Relaxed structures: Fm-3m Au(100) on Fm-3m KBr(100)

5 cells of Au(100) on 2 of KBr(100), with [031] along [001]; the film is strained by +0.7% and +0.7% in the plane and −1.2% along its normal. The learned potential PET-MAD placed the film on the substrate, for up to three pairs of terminations. DFT then relaxed up to 6 Å on each side of the interface, with the rest of the substrate held and the rest of the film rigid, and the same atoms of each slab alone.

The interface (Au30Br12K12), relaxed in r2SCAN+rVV10:
54
Lattice="4.6282 4.6282 0 -4.6282 4.6282 0 0 0 43.2" pbc="T T F"
Br 0 4.626 6.844
Br 0 9.254 6.844
K -2.313 2.314 6.861
K -2.313 6.942 6.861
Br 2.309 2.313 10.126
K -4.617 4.636 10.115
K 0.012 4.636 10.115
Br 2.309 6.941 10.126
Br 0 0 13.396
K -2.314 2.314 13.396
K 2.314 2.314 13.396
Br 0 4.628 13.396
K 0 0 16.668
Br -2.314 2.314 16.668
Br 2.314 2.314 16.668
K 0 4.628 16.668
K -2.309 2.311 19.94
Br -4.616 4.632 19.919
K -2.303 6.947 19.941
Br 0.003 4.627 19.963
K -4.599 4.636 23.146
Br 2.337 2.34 23.227
K 0.004 4.639 23.249
Br 2.325 6.929 23.227
Au 0.946 2.984 26.227
Au -1.816 3.948 26.237
Au 1.912 5.755 26.193
Au -0.861 6.715 26.209
Au 0.054 0.222 26.332
Au -0.89 2.09 28.245
Au 2.803 3.924 28.235
Au 0.055 4.858 28.202
Au -2.709 5.788 28.25
Au 0.976 7.603 28.24
Au 0.047 0.222 30.262
Au 0.968 3.005 30.262
Au -1.801 3.93 30.26
Au 1.896 5.776 30.265
Au -0.878 6.703 30.262
Au -0.88 2.075 32.282
Au 2.823 3.926 32.282
Au 0.046 4.852 32.282
Au -2.731 5.777 32.282
Au 0.971 7.628 32.282
Au 0.041 0.215 34.322
Au 0.967 2.992 34.322
Au -1.81 3.918 34.322
Au 1.892 5.769 34.322
Au -0.885 6.695 34.322
Au -0.883 2.067 36.332
Au 2.82 3.918 36.332
Au 0.043 4.844 36.332
Au -2.734 5.769 36.332
Au 0.968 7.62 36.332

The strained slab of Fm-3m Au(100) alone (Au30), relaxed in r2SCAN+rVV10:
30
Lattice="4.6282 4.6282 0 -4.6282 4.6282 0 0 0 24" pbc="T T F"
Au 0.049 0.226 6.977
Au 0.975 3.003 6.977
Au -1.802 3.929 6.977
Au 1.9 5.78 6.977
Au -0.877 6.706 6.977
Au -0.877 2.078 8.964
Au 2.825 3.929 8.964
Au 0.048 4.855 8.964
Au -2.729 5.78 8.964
Au 0.974 7.632 8.964
Au 0.048 0.228 10.99
Au 0.974 3.005 10.99
Au -1.803 3.93 10.99
Au 1.899 5.782 10.99
Au -0.877 6.707 10.99
Au -0.877 2.079 13.012
Au 2.825 3.93 13.012
Au 0.049 4.856 13.012
Au -2.728 5.782 13.012
Au 0.974 7.633 13.012
Au 0.044 0.22 15.053
Au 0.97 2.997 15.053
Au -1.807 3.922 15.053
Au 1.895 5.774 15.053
Au -0.882 6.699 15.053
Au -0.88 2.071 17.062
Au 2.822 3.922 17.062
Au 0.046 4.848 17.062
Au -2.731 5.774 17.062
Au 0.971 7.625 17.062
